Relaxed surfaces of HfTi4N (C2/c)

Miller indices refer to the conventional cell with roughly a = 13.3 Å, b = 5.2 Å, c = 5.7 Å, beta = 105.4°. A slab's termination, or an adsorbate's site, needn't be the most stable one. Unless it was free, the lattice is the bulk crystal's, which may come from another functional.

A (100) slab (8 Hf, 8 N and 32 Ti atoms), relaxed in r2SCAN:
48
Lattice="5.6868 0 0 0 10.4226 0 0 0 27.8009" pbc="T T F"
Hf 4.297 0.495 7.67
Hf 1.454 9.928 7.67
Ti 2.182 2.036 8.847
Ti 5.025 8.387 8.847
Ti 5.045 3.053 8.897
Ti 2.202 7.37 8.897
Ti 0.189 0.403 10.183
Ti 3.018 4.795 10.182
Ti 0.175 5.628 10.182
Ti 3.033 10.02 10.183
N 1.992 1.31 10.743
N 4.827 3.937 10.674
N 1.984 6.485 10.674
N 4.836 9.113 10.743
Ti 3.777 2.227 11.233
Ti 0.918 2.985 11.243
Ti 3.762 7.438 11.243
Ti 0.934 8.195 11.233
Ti 1.79 0.47 12.608
Ti 4.631 4.747 12.578
Ti 1.788 5.675 12.578
Ti 4.633 9.952 12.608
Hf 5.372 2.1 13.9
Hf 2.528 3.139 13.9
Hf 5.372 7.284 13.9
Hf 2.528 8.323 13.9
Ti 3.267 0.47 15.193
Ti 0.425 4.747 15.223
Ti 3.269 5.675 15.223
Ti 0.423 9.952 15.193
Ti 1.279 2.227 16.568
Ti 4.138 2.985 16.558
Ti 1.295 7.438 16.558
Ti 4.122 8.195 16.568
N 3.064 1.31 17.058
N 0.229 3.937 17.127
N 3.072 6.485 17.127
N 0.221 9.113 17.058
Ti 4.867 0.403 17.618
Ti 2.038 4.795 17.619
Ti 4.882 5.628 17.619
Ti 2.024 10.02 17.618
Ti 0.011 3.053 18.904
Ti 2.855 7.37 18.904
Ti 2.875 2.036 18.954
Ti 0.032 8.387 18.954
Hf 0.759 0.495 20.131
Hf 3.603 9.928 20.131

A (100) slab (4 Hf, 4 N and 16 Ti atoms), relaxed in r2SCAN with the first 10 atoms held:
24
Lattice="5.2113 0 0 0 5.6868 0 0 0 26.4857" pbc="T T F"
N 3.908 1.975 10.7
N 1.303 4.818 10.7
Ti 2.23 0.909 11.237
Ti 2.982 3.752 11.237
Ti 4.758 1.785 12.585
Ti 0.453 4.628 12.585
Hf 2.091 2.528 13.9
Hf 3.12 5.372 13.9
Ti 0.453 0.428 15.216
Ti 4.758 3.272 15.216
Hf 0.684 1.708 7.676
Hf 4.528 4.551 7.676
Ti 3.295 2.054 8.753
Ti 1.916 4.897 8.753
Ti 4.885 0.218 10.156
Ti 0.327 3.061 10.156
Ti 2.99 1.325 16.535
Ti 2.221 4.169 16.535
N 1.278 0.242 17.113
N 3.933 3.085 17.113
Ti 0.436 2.03 17.629
Ti 4.775 4.873 17.629
Ti 2.261 0.095 18.821
Ti 2.95 2.939 18.821

A (11-1) slab (6 Hf, 6 N and 24 Ti atoms), relaxed in r2SCAN with the first 14 atoms held:
36
Lattice="7.1254 0 0 3.2919 6.9757 0 0 0 26.0865" pbc="T T F"
Ti 4.04 4.148 10.954
Hf 1.747 2.294 11.316
Ti 5.856 2.054 11.795
Ti 6.986 6.927 11.992
Hf 3.97 6.688 12.471
Ti 8.803 4.834 12.833
Ti 6.018 4.504 13.35
Ti 3.678 2.677 13.526
N 5.728 2.5 13.802
N 7.374 5.988 13.802
Ti 7.779 2.322 14.077
Ti 5.438 0.495 14.253
Ti 2.653 0.166 14.77
Hf 3.653 5.288 15.132
Hf 3.182 6.267 7.598
Ti 7.356 5.896 8.111
Ti 5.076 3.999 8.318
Hf 2.06 3.68 8.605
Ti 6.938 1.736 9.23
Ti 4.114 1.513 9.57
Ti 5.065 6.541 9.687
N 5.484 2.967 9.981
N 7.131 6.488 9.98
Ti 9.213 6.263 10.232
Ti 6.866 4.448 10.431
Ti 7.732 5.045 15.598
Ti 5.556 2.931 15.792
Hf 2.583 2.732 16.303
Ti 7.337 0.803 16.664
Ti 4.63 0.55 17.1
Ti 5.603 5.597 17.289
N 6.023 1.981 17.709
Ti 9.613 5.328 17.736
N 7.621 5.576 17.73
Ti 7.278 3.56 17.957
Ti 4.571 3.168 18.339

A (310) slab (8 Hf, 8 N and 32 Ti atoms), relaxed in r2SCAN with the first 19 atoms held:
48
Lattice="5.6868 0 0 -1.7368 10.103 0 0 0 27.7296" pbc="T T F"
Ti -0.433 9.506 11.621
Ti 1.535 7.277 11.704
Hf 0.791 4.475 12.298
Ti 4.378 6.576 12.278
N 1.345 9.129 12.624
Hf 3.635 3.679 12.95
Ti 0.048 1.579 12.97
Ti 2.891 0.878 13.544
Ti 3.122 8.752 13.627
Ti 0.279 8.17 14.103
N 4.188 7.113 14.275
Ti 2.411 6.056 14.447
Ti -0.433 5.474 14.923
Ti 1.535 3.245 15.005
Hf 0.791 0.443 15.6
Ti 4.378 2.544 15.579
N 1.345 5.097 15.925
Ti 3.998 7.649 16.272
Hf 1.898 9.75 16.251
Ti 1.743 5.966 7.644
N 0.224 4.86 7.665
Ti 4.121 4.098 7.915
Ti 3.297 1.291 8.43
Ti 1.302 3.357 8.434
Ti 0.454 0.537 9.024
Hf 0.836 8.555 9.1
N 3.108 3.094 9.363
Hf 3.641 7.741 9.591
Ti 0.014 5.669 9.679
Ti 2.837 4.955 10.223
Ti 4.869 2.682 10.358
Ti 2.046 2.064 10.821
N 0.24 1.031 10.979
Ti 2.397 10.065 11.121
Ti 3.118 4.761 16.946
Ti 1.154 6.92 16.912
N 4.224 3.101 17.547
Ti 0.313 4.149 17.45
Ti 2.467 2.041 17.676
Ti 5.328 1.444 18.218
Ti -0.209 9.312 18.322
Ti 2.577 8.59 18.689
Hf -0.981 6.486 18.935
N 1.414 0.995 19.241
Ti 3.959 3.588 19.502
Hf 1.938 5.748 19.541
Ti 3.224 0.885 20.043
Ti 1.212 2.84 19.967

A (111) slab (6 Hf, 6 N and 24 Ti atoms), relaxed in r2SCAN:
36
Lattice="7.1254 0 0 -0.5195 7.6959 0 0 0 24.976" pbc="T T F"
Ti 0.503 4.251 7.749
Ti 4.66 3.982 7.866
Ti 5.827 6.481 8.4
Hf 2.788 6.038 8.574
N 6.443 0.717 8.921
Ti 4.443 1.053 8.912
N 6.198 4.584 9.058
Ti 1.305 0.499 9.234
Hf 2.475 3.241 9.57
Ti 6.553 2.62 9.663
Ti 0.526 5.423 10.305
Ti 4.826 4.901 10.564
Ti 6.177 0.049 10.991
Ti 2.834 7.265 11.217
Ti 4.435 2.265 11.772
Hf 1.356 1.766 11.928
Ti 2.498 4.484 12.307
N 4.797 0.357 12.488
N 4.538 4.205 12.488
Ti 6.577 3.926 12.669
Hf 0.594 6.643 13.048
Ti 4.64 6.144 13.204
Ti 6.241 1.144 13.759
Ti 3.418 0.665 13.985
Ti 4.249 3.509 14.412
Ti 1.424 2.987 14.671
Ti 2.522 5.789 15.313
Hf 6.601 5.169 15.406
Ti 1.165 0.215 15.742
N 2.878 3.825 15.918
Ti 4.632 7.357 16.064
N 2.632 7.693 16.055
Hf 6.288 2.371 16.402
Ti 3.248 1.929 16.576
Ti 4.415 4.427 17.11
Ti 1.447 4.159 17.227

A (11-3) slab (12 Hf, 12 N and 48 Ti atoms), relaxed in r2SCAN:
72
Lattice="7.1254 0 0 -0.0222 15.0434 0 0 0 24.5746" pbc="T T F"
Ti 1.987 1.44 7.633
Hf 1.881 4.563 7.712
N 0.226 8.982 7.765
Ti 1.644 10.44 7.778
Ti 1.845 13.457 7.766
N 3.897 1.509 7.933
Ti 1.75 7.61 7.868
Ti 5.834 1.304 8.146
Hf 5.914 13.348 8.131
Ti 5.947 10.419 8.204
Ti 5.978 4.558 8.295
Ti 6.072 7.491 8.274
Ti 3.768 2.956 9.346
Ti 3.604 14.968 9.255
Ti 3.681 5.968 9.402
Hf 3.635 9.088 9.444
Ti 3.639 12.04 9.446
N 5.768 6.016 9.633
N 2.186 13.531 9.697
Hf 0.662 2.883 9.826
Ti 0.669 14.949 9.821
Ti 0.737 5.955 9.917
Ti 0.796 12.006 9.948
Ti 0.621 9.126 9.95
Ti 5.569 1.568 11.142
Ti 5.482 4.533 11.079
Ti 5.629 7.423 11.139
Ti 5.586 10.553 11.082
Hf 5.544 13.634 11.119
N 4.115 3 11.395
N 0.497 10.547 11.424
Ti 2.661 4.464 11.617
Ti 2.737 1.5 11.726
Hf 2.55 7.454 11.711
Ti 2.541 13.634 11.678
Ti 2.534 10.49 11.77
Ti 0.41 0.068 12.804
Ti 0.208 9.058 12.849
Hf 0.395 3.104 12.864
Ti 0.382 11.967 12.896
Ti 0.284 6.094 12.958
N 2.448 0.011 13.151
N 5.955 7.557 13.18
Ti 4.442 3.135 13.435
Ti 4.501 8.99 13.433
Ti 4.484 0.005 13.492
Ti 4.588 6.025 13.496
Hf 4.504 11.967 13.456
Ti 2.324 1.432 14.625
Ti 2.127 13.595 14.627
Ti 2.208 4.603 14.658
Hf 2.283 7.675 14.749
Ti 2.254 10.652 14.753
N 4.302 4.542 14.942
N 0.737 12.071 14.878
Hf 6.435 1.469 15.131
Ti 6.409 13.561 15.129
Ti 6.389 4.59 15.173
Ti 6.302 7.602 15.229
Ti 6.444 10.634 15.319
Ti 3.998 3.067 16.3
Ti 4.092 6 16.28
Ti 4.123 0.139 16.37
Ti 4.236 9.254 16.429
Hf 4.134 12.253 16.444
N 6.173 9.049 16.642
Ti 1.195 2.948 16.707
Ti 1.3 0.118 16.796
N 2.719 1.575 16.81
Ti 1.078 12.144 16.809
Hf 1.063 5.995 16.862
Ti 0.958 9.118 16.941

A (10-1) slab (8 Hf, 8 N and 32 Ti atoms), relaxed in r2SCAN:
48
Lattice="5.2113 0 0 0 12.9908 0 0 0 25.6894" pbc="T T F"
Ti 4.858 3.128 7.743
Ti 2.959 9.623 7.743
Ti 1.985 1.641 8.324
Ti 0.62 8.136 8.324
Hf 4.645 0.328 8.587
N 1.319 3.558 8.616
Hf 3.172 6.823 8.587
N 1.286 10.053 8.616
Ti 0.395 5.298 9.281
Ti 2.211 11.793 9.281
Ti 2.972 3.868 9.746
Ti 4.845 10.363 9.746
Ti 0.324 2.626 10.33
Ti 2.282 9.122 10.33
Ti 3.091 1.166 10.892
Ti 4.726 7.662 10.892
Hf 2.118 6.268 11.392
Hf 0.488 12.764 11.392
N 3.861 3.009 11.451
N 3.956 9.504 11.451
Ti 4.731 4.812 11.989
Ti 3.086 11.308 11.989
Ti 2.195 3.379 12.584
Ti 0.411 9.874 12.584
Ti 4.8 2.148 13.106
Ti 3.017 8.643 13.106
Ti 2.125 0.714 13.7
Ti 0.48 7.21 13.7
N 1.255 2.518 14.238
N 1.35 9.013 14.238
Hf 3.093 5.754 14.298
Hf 4.724 12.249 14.298
Ti 0.485 4.36 14.797
Ti 2.12 10.856 14.797
Ti 2.929 2.9 15.36
Ti 4.888 9.396 15.36
Ti 0.367 1.659 15.944
Ti 2.239 8.154 15.944
Ti 3 0.229 16.409
Ti 4.817 6.724 16.409
N 3.925 1.969 17.073
Hf 2.039 5.199 17.102
N 3.892 8.464 17.073
Hf 0.567 11.694 17.102
Ti 4.591 3.886 17.366
Ti 3.226 10.381 17.366
Ti 2.252 2.399 17.947
Ti 0.353 8.894 17.947

A (21-1) slab (12 Hf, 12 N and 48 Ti atoms), relaxed in r2SCAN:
72
Lattice="7.7134 0 0 -1.8892 13.869 0 0 0 24.5667" pbc="T T F"
Hf 4.531 8.63 7.644
N 0.086 12.231 7.642
Ti 2.164 3.168 7.736
Ti 5.788 11.561 7.676
Ti 1.345 0.273 7.775
Ti 3.256 5.973 7.783
N 3.949 12.195 7.916
Ti 2.089 12.827 8.022
Hf 4.799 1.888 8.211
Ti 6.048 4.884 8.225
Ti 0.781 10.418 8.182
Ti -0.459 7.535 8.292
Hf -0.063 2.491 9.265
Ti 2.267 8.018 9.336
Ti 3.424 10.766 9.322
Ti 4.576 13.517 9.343
Ti 1.06 5.311 9.383
N 6.857 6.1 9.611
N 2.959 6.075 9.731
Ti 3.763 4.135 9.827
Ti -0.375 12.511 9.811
Ti 4.904 6.804 9.931
Hf 6.115 9.701 9.908
Ti 2.612 1.359 9.957
Ti 6.442 4.612 11.017
Ti 5.362 1.818 11.084
Hf 1.12 10.074 11.09
Ti 2.274 13.038 11.078
Ti -0.192 7.263 11.193
N 0.349 13.692 11.332
N 4.198 13.765 11.359
Ti 0.318 0.56 11.634
Ti 2.641 6.336 11.688
Ti 4.895 11.827 11.679
Hf 1.355 3.443 11.772
Ti 3.781 8.985 11.798
Hf 4.181 3.95 12.794
Ti -0.134 12.277 12.769
Ti 2.895 1.057 12.879
Ti 5.218 6.833 12.932
Ti -1.248 9.435 12.887
N -0.551 7.497 13.208
N 3.297 7.57 13.234
Ti 5.728 0.13 13.374
Ti 0.174 5.575 13.483
Ti 1.373 8.224 13.488
Hf 2.527 11.188 13.477
Ti 6.808 2.781 13.55
Ti 0.632 0.589 14.636
Ti 2.924 6.034 14.609
Ti 1.773 3.257 14.74
Hf 5.245 11.56 14.659
N 2.577 1.318 14.836
Ti 4.022 8.751 14.755
N 6.392 1.293 14.956
Ti 4.476 2.082 15.183
Ti -0.93 7.745 15.224
Ti 0.223 10.496 15.245
Ti 1.38 13.244 15.23
Hf 5.599 4.901 15.302
Ti 7.201 2.509 16.342
Ti 4.106 13.727 16.274
Hf 0.737 5.505 16.356
Ti 2.866 10.843 16.385
Ti 1.558 8.434 16.545
N -0.302 9.067 16.65
Ti 2.281 1.419 16.784
Ti 3.372 4.225 16.83
Ti 4.191 7.119 16.792
N 3.561 9.031 16.925
Ti 5.572 9.701 16.891
Hf -0.884 12.632 16.923
